Relaxed structures: Pm-3n Mo3Ga(110) on Fm-3m HfO2(110)

1 cell of Mo3Ga(110) on 2 of HfO2(110), with [001] along [001]; the film is strained by +2.1% and +2.1% in the plane and −1.4% along its normal. The learned potential PET-MAD placed the film on the substrate, for up to three pairs of terminations. DFT then relaxed up to 6 Å on each side of the interface, with the rest of the substrate held and the rest of the film rigid, and the same atoms of each slab alone.

The interface (8 Ga, 22 Hf, 24 Mo and 44 O atoms), relaxed in r2SCAN+rVV10:
98
Lattice="0 5.0379 0 -7.1247 0 0 0 0 46.08" pbc="T T F"
O -5.343 1.212 6.85
O -1.781 1.212 6.85
O -5.343 3.824 6.847
O -1.781 3.824 6.847
Hf -7.124 5.034 7.105
Hf -3.561 5.034 7.105
Hf -5.342 2.517 8.502
Hf -1.779 2.517 8.502
O -7.124 1.262 8.674
O -3.561 1.262 8.674
O -7.123 3.763 8.673
O -3.56 3.763 8.673
Hf -3.563 0 10.526
Hf -0.001 0 10.526
O -5.343 1.262 10.454
O -1.78 1.262 10.454
O -5.343 3.783 10.454
O -1.781 3.783 10.454
O -3.562 1.26 12.24
O 0 1.26 12.24
Hf -5.343 2.519 12.24
Hf -1.781 2.519 12.24
O -3.562 3.779 12.24
O 0 3.779 12.24
Hf -3.562 0 14.021
Hf 0 0 14.021
O -5.343 1.26 14.021
O -1.781 1.26 14.021
O -5.343 3.779 14.021
O -1.781 3.779 14.021
O -3.562 1.26 15.802
O 0 1.26 15.802
Hf -5.343 2.519 15.802
Hf -1.781 2.519 15.802
O -3.562 3.779 15.802
O 0 3.779 15.802
Hf -3.562 0 17.583
Hf 0 0 17.583
O -5.343 1.26 17.583
O -1.781 1.26 17.583
O -5.343 3.779 17.583
O -1.781 3.779 17.583
O -3.562 1.26 19.365
O 0 1.26 19.365
Hf -5.343 2.519 19.365
Hf -1.781 2.519 19.365
O -3.562 3.779 19.365
O 0 3.779 19.365
O -1.797 4.045 20.882
O -5.368 1.362 21.074
Hf -3.498 0.017 21.156
Hf -0.048 0.009 21.162
O -5.297 3.911 21.243
O -1.758 1.441 21.364
Hf -5.377 2.553 22.785
O -0.198 3.632 22.789
O -3.305 3.664 22.995
O -6.905 1.123 23.112
O -3.799 1.19 23.066
Hf -1.792 2.237 23.317
O -1.871 0.507 24.609
O -5.366 3.537 24.56
Hf -7.029 4.766 24.701
Hf -3.87 4.907 24.703
O -0.984 3.002 25.091
O -5.486 0.935 25.495
Mo -1.946 4.288 26.607
Mo -7.034 2.163 26.721
Mo -4.613 0.642 27.509
Mo -4.524 3.206 27.562
Mo -1.831 1.893 28.244
Mo -0.084 4.446 28.242
Ga -6.322 1.926 29.236
Ga -2.725 4.454 29.174
Mo -3.637 1.928 29.996
Mo -5.393 4.448 29.989
Mo -0.967 0.655 30.884
Mo -0.966 3.186 30.882
Mo -5.375 1.933 31.75
Mo -3.65 4.438 31.762
Ga -2.735 1.925 32.586
Ga -6.297 4.441 32.588
Mo -0.067 1.924 33.439
Mo -1.841 4.444 33.441
Mo -4.516 0.665 34.307
Mo -4.514 3.184 34.307
Mo -1.829 1.925 35.173
Mo -0.077 4.447 35.174
Ga -6.302 1.927 36.005
Ga -2.728 4.444 36.005
Mo -3.707 1.925 36.873
Mo -5.323 4.445 36.871
Mo -0.953 0.664 37.679
Mo -0.955 3.184 37.678
Mo -5.495 1.92 38.559
Mo -3.532 4.446 38.559
Ga -2.769 1.924 39.331
Ga -6.258 4.438 39.329

The strained slab of Pm-3n Mo3Ga(110) alone (8 Ga and 24 Mo atoms), relaxed in r2SCAN+rVV10:
32
Lattice="0 5.0379 0 -7.1247 0 0 0 0 25.6" pbc="T T F"
Mo -7.069 2.037 6.457
Mo -1.973 4.523 6.456
Mo -4.514 0.81 7.349
Mo -4.532 3.332 7.352
Mo -1.804 2.078 7.929
Mo -0.112 4.594 7.926
Ga -6.325 2.072 8.98
Ga -2.717 4.592 8.979
Mo -3.625 2.071 9.754
Mo -5.418 4.591 9.754
Mo -0.961 0.812 10.645
Mo -0.957 3.332 10.644
Mo -5.38 2.071 11.505
Mo -3.663 4.591 11.504
Ga -2.74 2.074 12.343
Ga -6.302 4.59 12.345
Mo -0.073 2.073 13.196
Mo -1.847 4.593 13.198
Mo -4.522 0.814 14.064
Mo -4.519 3.333 14.064
Mo -1.835 2.074 14.93
Mo -0.083 4.596 14.931
Ga -6.307 2.076 15.762
Ga -2.733 4.593 15.762
Mo -3.713 2.074 16.63
Mo -5.329 4.594 16.628
Mo -0.958 0.813 17.436
Mo -0.96 3.333 17.435
Mo -5.5 2.069 18.316
Mo -3.537 4.595 18.316
Ga -2.775 2.073 19.088
Ga -6.264 4.587 19.087

The interface (8 Ga, 22 Hf, 24 Mo and 44 O atoms), relaxed in r2SCAN+rVV10:
98
Lattice="0 5.0379 0 -7.1247 0 0 0 0 46.08" pbc="T T F"
O -5.343 1.212 6.557
O -1.781 1.212 6.557
O -5.343 3.824 6.554
O -1.781 3.824 6.554
Hf -7.124 5.034 6.812
Hf -3.561 5.034 6.812
Hf -5.342 2.517 8.209
Hf -1.779 2.517 8.209
O -7.124 1.262 8.382
O -3.561 1.262 8.382
O -7.123 3.763 8.38
O -3.56 3.763 8.38
Hf -3.563 0 10.233
Hf -0.001 0 10.233
O -5.343 1.262 10.162
O -1.78 1.262 10.162
O -5.343 3.783 10.161
O -1.781 3.783 10.161
O -3.562 1.26 11.947
O 0 1.26 11.947
Hf -5.343 2.519 11.947
Hf -1.781 2.519 11.947
O -3.562 3.779 11.947
O 0 3.779 11.947
Hf -3.562 0 13.728
Hf 0 0 13.728
O -5.343 1.26 13.728
O -1.781 1.26 13.728
O -5.343 3.779 13.728
O -1.781 3.779 13.728
O -3.562 1.26 15.509
O 0 1.26 15.509
Hf -5.343 2.519 15.509
Hf -1.781 2.519 15.509
O -3.562 3.779 15.509
O 0 3.779 15.509
Hf -3.562 0 17.291
Hf 0 0 17.291
O -5.343 1.26 17.291
O -1.781 1.26 17.291
O -5.343 3.779 17.291
O -1.781 3.779 17.291
O -3.562 1.26 19.072
O 0 1.26 19.072
Hf -5.343 2.519 19.072
Hf -1.781 2.519 19.072
O -3.562 3.779 19.072
O 0 3.779 19.072
Hf -0.016 0.016 20.831
O -1.808 1.337 20.786
O -5.349 3.899 20.765
Hf -3.541 0.025 20.871
O -5.299 1.361 20.953
O -1.779 3.847 20.96
O -0.142 1.207 22.602
Hf -5.344 2.564 22.648
O -7.017 3.723 22.626
Hf -1.79 2.542 22.73
O -3.693 3.726 22.667
O -3.347 1.162 22.754
O -1.807 3.936 24.24
Hf -0.045 0 24.28
O -5.337 1.359 24.26
Hf -3.532 5.019 24.484
O -5.394 3.946 24.63
O -1.594 1.367 24.746
Ga -5.339 1.724 26.16
Mo -1.288 1.491 26.762
Mo -5.798 4.213 26.766
Mo -3.558 0.516 27.719
Mo -3.528 2.994 27.775
Mo -0.883 4.314 28.255
Mo -6.36 1.782 28.459
Ga -1.763 1.771 29.407
Ga -5.4 4.322 29.387
Mo -4.471 1.813 30.18
Mo -2.655 4.287 30.175
Mo -0.003 0.513 31.064
Mo -0.011 3.039 31.056
Mo -2.684 1.781 31.915
Mo -4.453 4.293 31.915
Ga -5.349 1.775 32.769
Ga -1.787 4.297 32.768
Mo -0.894 1.778 33.623
Mo -6.245 4.296 33.621
Mo -3.578 0.521 34.475
Mo -3.579 3.034 34.475
Mo -0.878 4.297 35.334
Mo -6.236 1.782 35.372
Ga -1.806 1.779 36.15
Ga -5.363 4.3 36.173
Mo -2.766 4.296 37.051
Mo -4.408 1.778 37.2
Mo -0.061 0.492 37.81
Mo -0.054 3.064 37.808
Mo -2.489 1.768 38.694
Mo -4.488 4.287 38.659
Ga -1.831 4.286 39.548

The strained slab of Pm-3n Mo3Ga(110) alone (8 Ga and 24 Mo atoms), relaxed in r2SCAN+rVV10:
32
Lattice="0 5.0379 0 -7.1247 0 0 0 0 26.88" pbc="T T F"
Ga -5.396 1.893 6.683
Mo -0.891 1.859 7.515
Mo -6.061 4.413 7.486
Mo -3.631 0.665 8.394
Mo -3.628 3.117 8.393
Mo -0.861 4.413 8.982
Mo -6.317 1.889 9.173
Ga -1.79 1.893 10.025
Ga -5.385 4.41 10.051
Mo -2.671 4.41 10.836
Mo -4.44 1.893 10.88
Mo -0.006 0.635 11.732
Mo -0.008 3.147 11.734
Mo -2.674 1.894 12.587
Mo -4.443 4.407 12.587
Ga -5.339 1.889 13.441
Ga -1.777 4.411 13.439
Mo -0.883 1.892 14.294
Mo -6.234 4.41 14.293
Mo -3.568 0.634 15.147
Mo -3.569 3.147 15.146
Mo -6.226 1.895 16.044
Mo -0.868 4.411 16.006
Ga -1.795 1.892 16.822
Ga -5.353 4.413 16.845
Mo -2.756 4.409 17.723
Mo -4.398 1.891 17.872
Mo -0.051 0.605 18.482
Mo -0.044 3.178 18.48
Mo -4.477 4.4 19.331
Mo -2.479 1.882 19.366
Ga -1.821 4.399 20.22

The interface (8 Ga, 22 Hf, 24 Mo and 44 O atoms), relaxed in r2SCAN+rVV10:
98
Lattice="0 5.0379 0 -7.1247 0 0 0 0 46.08" pbc="T T F"
O -5.343 1.212 6.939
O -1.781 1.212 6.939
O -5.343 3.824 6.936
O -1.781 3.824 6.936
Hf -7.124 5.034 7.194
Hf -3.561 5.034 7.194
Hf -5.342 2.517 8.591
Hf -1.779 2.517 8.591
O -7.124 1.262 8.763
O -3.561 1.262 8.763
O -7.123 3.763 8.762
O -3.56 3.763 8.762
O -5.343 1.262 10.543
O -1.78 1.262 10.543
O -5.343 3.783 10.543
O -1.781 3.783 10.543
Hf -3.563 0 10.615
Hf -0.001 0 10.615
O -3.562 1.26 12.329
O 0 1.26 12.329
Hf -5.343 2.519 12.329
Hf -1.781 2.519 12.329
O -3.562 3.779 12.329
O 0 3.779 12.329
Hf -3.562 0 14.11
Hf 0 0 14.11
O -5.343 1.26 14.11
O -1.781 1.26 14.11
O -5.343 3.779 14.11
O -1.781 3.779 14.11
O -3.562 1.26 15.891
O 0 1.26 15.891
Hf -5.343 2.519 15.891
Hf -1.781 2.519 15.891
O -3.562 3.779 15.891
O 0 3.779 15.891
Hf -3.562 0 17.672
Hf 0 0 17.672
O -5.343 1.26 17.672
O -1.781 1.26 17.672
O -5.343 3.779 17.672
O -1.781 3.779 17.672
O -3.562 1.26 19.453
O 0 1.26 19.453
Hf -5.343 2.519 19.453
Hf -1.781 2.519 19.453
O -3.562 3.779 19.453
O 0 3.779 19.453
Hf -3.54 0.011 21.19
O -1.721 1.406 21.216
O -5.322 3.932 21.181
Hf -0.03 0.038 21.255
O -5.433 1.404 21.306
O -1.793 3.908 21.307
O -3.493 1.208 22.901
Hf -5.329 2.561 23.028
O -7.014 3.684 23.038
O -3.627 3.708 23.024
O -0.18 1.14 23.18
Hf -1.784 2.51 23.159
Hf -3.557 0.051 24.614
O -1.696 4.065 24.631
O -5.325 1.338 24.694
Hf -6.954 4.987 24.854
O -2.209 1.571 25.033
O -5.27 3.877 24.984
Ga -5.29 1.59 26.685
Ga -1.885 3.893 26.678
Mo -2.476 1.435 27.191
Mo -4.611 4.064 27.254
Mo -0.048 0.243 28.113
Mo -0.03 2.761 28.201
Mo -4.359 1.49 29.049
Mo -2.772 4.041 29.073
Ga -1.792 1.493 29.872
Ga -5.368 4.041 29.851
Mo -6.268 1.524 30.697
Mo -0.867 4.01 30.7
Mo -3.579 0.248 31.58
Mo -3.579 2.769 31.573
Mo -0.895 1.504 32.442
Mo -6.25 4.029 32.442
Ga -5.354 1.507 33.294
Ga -1.791 4.024 33.296
Mo -2.686 1.506 34.148
Mo -4.46 4.027 34.149
Mo -0.011 0.238 35.002
Mo -0.01 2.757 35.004
Mo -4.471 1.513 35.876
Mo -2.677 4.035 35.875
Ga -1.776 1.53 36.664
Ga -5.37 4.045 36.665
Mo -6.325 1.513 37.721
Mo -0.821 4.035 37.72
Mo -3.563 0.297 38.28
Mo -3.583 2.816 38.282
Mo -1.158 1.085 39.137
Mo -5.996 3.605 39.136

The strained slab of Pm-3n Mo3Ga(110) alone (8 Ga and 24 Mo atoms), relaxed in r2SCAN+rVV10:
32
Lattice="0 5.0379 0 -7.1247 0 0 0 0 25.6" pbc="T T F"
Ga -5.279 1.316 6.533
Ga -1.851 3.834 6.532
Mo -2.612 1.32 7.261
Mo -4.519 3.839 7.262
Mo -0.004 0.066 8.133
Mo -0.003 2.586 8.132
Mo -4.364 1.332 8.98
Mo -2.767 3.851 8.979
Ga -1.774 1.33 9.829
Ga -5.356 3.848 9.829
Mo -6.255 1.327 10.66
Mo -0.876 3.847 10.661
Mo -3.566 0.072 11.531
Mo -3.565 2.591 11.531
Mo -0.888 1.325 12.396
Mo -6.243 3.85 12.395
Ga -5.347 1.329 13.248
Ga -1.784 3.845 13.25
Mo -2.679 1.328 14.101
Mo -4.453 3.848 14.103
Mo -0.004 0.06 14.956
Mo -0.003 2.578 14.957
Mo -4.464 1.335 15.829
Mo -2.67 3.856 15.828
Ga -1.769 1.351 16.618
Ga -5.363 3.867 16.619
Mo -6.318 1.335 17.674
Mo -0.814 3.856 17.673
Mo -3.556 0.118 18.233
Mo -3.576 2.637 18.235
Mo -1.151 0.906 19.09
Mo -5.989 3.426 19.089
